Relaxed surfaces of NiCuSb2 (Pnnm)

Miller indices refer to the conventional cell with roughly a = 5.1 Å, b = 7.2 Å, c = 4.0 Å. A slab's termination, or an adsorbate's site, needn't be the most stable one. Unless it was free, the lattice is the bulk crystal's, which may come from another functional.

A (010) slab (4 Cu, 4 Ni and 8 Sb atoms), relaxed in RPBE:
16
Lattice="4.1334 0 0 0 5.1703 0 0 0 27.471" pbc="T T F"
Sb 0 1.434 7.322
Cu 2.067 5.132 8.315
Ni 2.067 2.487 8.561
Sb 0 3.834 9.379
Sb 2.067 1.24 10.849
Cu 0 2.612 11.913
Ni 0 0.028 11.992
Sb 2.067 3.913 13.085
Sb 0 1.327 14.386
Ni 2.067 2.614 15.479
Cu 2.067 0.027 15.558
Sb 0 3.825 16.622
Sb 2.067 1.248 18.092
Ni 0 5.072 18.91
Cu 0 2.547 19.156
Sb 2.067 4.02 20.149

A (010) slab with C added as an adsorbate (1 C, 8 Cu, 8 Ni and 16 Sb atoms), relaxed in RPBE with the first 24 atoms held:
33
Lattice="4.1334 5.1703 0 -4.1334 5.1703 0 0 0 27.471" pbc="T T F"
Sb 0 1.434 6.072
Sb 0 6.605 6.072
Cu -2.067 5.132 7.065
Cu 2.067 5.132 7.065
Ni -2.067 7.657 7.311
Ni 2.067 7.657 7.311
Sb 0 3.834 8.129
Sb 0 9.004 8.129
Sb -2.067 6.41 9.599
Sb 2.067 6.41 9.599
Ni 0 0.028 10.742
Cu 0 2.612 10.663
Ni 0 5.199 10.742
Cu 0 7.782 10.663
Sb -2.067 3.913 11.835
Sb 2.067 3.913 11.835
Sb 0 1.327 13.136
Sb 0 6.498 13.136
Ni -2.067 2.614 14.229
Ni 2.067 2.614 14.229
Cu -2.067 5.197 14.308
Cu 2.067 5.197 14.308
Sb 0 3.825 15.372
Sb 0 8.995 15.372
Sb -2.067 6.576 16.714
Sb 2.067 6.242 16.914
Ni -3.886 4.958 17.815
Ni -0.248 4.958 17.815
Cu 0 2.435 17.993
Cu 0 7.606 17.993
C -2.067 4.851 18.215
Sb 2.067 3.96 18.938
Sb -2.067 3.192 19.526

A (010) slab with C added as an adsorbate (1 C, 8 Cu, 8 Ni and 16 Sb atoms), relaxed in RPBE with the first 24 atoms held:
33
Lattice="4.1334 5.1703 0 -4.1334 5.1703 0 0 0 27.471" pbc="T T F"
Sb 0 1.434 6.072
Sb 0 6.605 6.072
Cu -2.067 5.132 7.065
Cu 2.067 5.132 7.065
Ni -2.067 7.657 7.311
Ni 2.067 7.657 7.311
Sb 0 3.834 8.129
Sb 0 9.004 8.129
Sb -2.067 6.41 9.599
Sb 2.067 6.41 9.599
Ni 0 0.028 10.742
Cu 0 2.612 10.663
Ni 0 5.199 10.742
Cu 0 7.782 10.663
Sb -2.067 3.913 11.835
Sb 2.067 3.913 11.835
Sb 0 1.327 13.136
Sb 0 6.498 13.136
Ni -2.067 2.614 14.229
Ni 2.067 2.614 14.229
Cu -2.067 5.197 14.308
Cu 2.067 5.197 14.308
Sb 0 3.825 15.372
Sb 0 8.995 15.372
Sb -2.252 6.478 16.678
Sb 1.95 6.522 16.739
Ni -0.164 5.248 17.546
Ni 3.958 5.178 17.565
Cu -0.18 7.811 17.813
Cu -0.091 2.56 17.953
C 0.498 4.184 18.937
Sb -1.578 4.173 19.47
Sb 2.553 4.151 19.461

A (010) slab with C added as an adsorbate (1 C, 8 Cu, 8 Ni and 16 Sb atoms), relaxed in RPBE with the first 24 atoms held:
33
Lattice="4.1334 5.1703 0 -4.1334 5.1703 0 0 0 27.471" pbc="T T F"
Sb 0 1.434 6.072
Sb 0 6.605 6.072
Cu -2.067 5.132 7.065
Cu 2.067 5.132 7.065
Ni -2.067 7.657 7.311
Ni 2.067 7.657 7.311
Sb 0 3.834 8.129
Sb 0 9.004 8.129
Sb -2.067 6.41 9.599
Sb 2.067 6.41 9.599
Ni 0 0.028 10.742
Cu 0 2.612 10.663
Ni 0 5.199 10.742
Cu 0 7.782 10.663
Sb -2.067 3.913 11.835
Sb 2.067 3.913 11.835
Sb 0 1.327 13.136
Sb 0 6.498 13.136
Ni -2.067 2.614 14.229
Ni 2.067 2.614 14.229
Cu -2.067 5.197 14.308
Cu 2.067 5.197 14.308
Sb 0 3.825 15.372
Sb 0 8.995 15.372
Sb -1.7 6.515 16.637
Sb 1.936 6.573 16.733
Ni 0.091 4.988 17.705
Ni 3.706 5.083 17.703
Cu -0.123 2.515 18.099
Cu 0.086 7.876 18.118
C -3.141 6.125 18.252
Sb 1.926 3.83 19.152
Sb -2.114 4.422 19.171

A (010) slab (8 Cu, 8 Ni and 16 Sb atoms), relaxed in RPBE with the first 24 atoms held:
32
Lattice="4.1334 5.1703 0 -4.1334 5.1703 0 0 0 27.471" pbc="T T F"
Sb 0 1.434 6.072
Sb 0 6.605 6.072
Cu -2.067 5.132 7.065
Cu 2.067 5.132 7.065
Ni -2.067 7.657 7.311
Ni 2.067 7.657 7.311
Sb 0 3.834 8.129
Sb 0 9.004 8.129
Sb -2.067 6.41 9.599
Sb 2.067 6.41 9.599
Ni 0 0.028 10.742
Cu 0 2.612 10.663
Ni 0 5.199 10.742
Cu 0 7.782 10.663
Sb -2.067 3.913 11.835
Sb 2.067 3.913 11.835
Sb 0 1.327 13.136
Sb 0 6.498 13.136
Ni -2.067 2.614 14.229
Ni 2.067 2.614 14.229
Cu -2.067 5.197 14.308
Cu 2.067 5.197 14.308
Sb 0 3.825 15.372
Sb 0 8.995 15.372
Sb -2.067 6.415 16.842
Sb 2.067 6.414 16.845
Ni -0.001 5.066 17.662
Ni 0.001 10.237 17.662
Cu 0.002 2.547 17.909
Cu -0.002 7.717 17.909
Sb -2.067 4.024 18.91
Sb 2.067 4.029 18.912

A (010) slab with CH3 added as an adsorbate (1 C, 8 Cu, 3 H, 8 Ni and 16 Sb atoms), relaxed in RPBE with the first 24 atoms held:
36
Lattice="4.1334 5.1703 0 -4.1334 5.1703 0 0 0 27.471" pbc="T T F"
Sb 0 1.434 6.072
Sb 0 6.605 6.072
Cu -2.067 5.132 7.065
Cu 2.067 5.132 7.065
Ni -2.067 7.657 7.311
Ni 2.067 7.657 7.311
Sb 0 3.834 8.129
Sb 0 9.004 8.129
Sb -2.067 6.41 9.599
Sb 2.067 6.41 9.599
Ni 0 0.028 10.742
Cu 0 2.612 10.663
Ni 0 5.199 10.742
Cu 0 7.782 10.663
Sb -2.067 3.913 11.835
Sb 2.067 3.913 11.835
Sb 0 1.327 13.136
Sb 0 6.498 13.136
Ni -2.067 2.614 14.229
Ni 2.067 2.614 14.229
Cu -2.067 5.197 14.308
Cu 2.067 5.197 14.308
Sb 0 3.825 15.372
Sb 0 8.995 15.372
Sb -2.067 6.393 16.767
Sb 2.067 6.498 16.829
Ni -0.007 5.119 17.643
Ni 0.007 10.29 17.643
Cu 0.024 2.58 17.953
Cu -0.024 7.751 17.953
Sb -2.067 4.07 18.899
Sb 2.067 4.099 18.906
C 2.067 4.748 21.027
H 2.067 5.844 21.058
H 1.165 4.351 21.505
H 2.969 4.351 21.505

A (010) slab with CH3 added as an adsorbate (1 C, 8 Cu, 3 H, 8 Ni and 16 Sb atoms), relaxed in RPBE with the first 24 atoms held:
36
Lattice="4.1334 5.1703 0 -4.1334 5.1703 0 0 0 27.471" pbc="T T F"
Sb 0 1.434 6.072
Sb 0 6.605 6.072
Cu -2.067 5.132 7.065
Cu 2.067 5.132 7.065
Ni -2.067 7.657 7.311
Ni 2.067 7.657 7.311
Sb 0 3.834 8.129
Sb 0 9.004 8.129
Sb -2.067 6.41 9.599
Sb 2.067 6.41 9.599
Ni 0 0.028 10.742
Cu 0 2.612 10.663
Ni 0 5.199 10.742
Cu 0 7.782 10.663
Sb -2.067 3.913 11.835
Sb 2.067 3.913 11.835
Sb 0 1.327 13.136
Sb 0 6.498 13.136
Ni -2.067 2.614 14.229
Ni 2.067 2.614 14.229
Cu -2.067 5.197 14.308
Cu 2.067 5.197 14.308
Sb 0 3.825 15.372
Sb 0 8.995 15.372
Sb -2.089 6.512 16.8
Sb 2.09 6.514 16.801
Ni 0 5.098 17.595
Ni 0.001 10.285 17.574
Cu -0.001 7.76 17.896
Cu 0.002 2.44 18.394
Sb -2.072 4.108 18.837
Sb 2.073 4.111 18.838
C 0.006 1.98 20.396
H -0.889 1.384 20.607
H 0.906 1.389 20.606
H 0.004 2.889 21.012
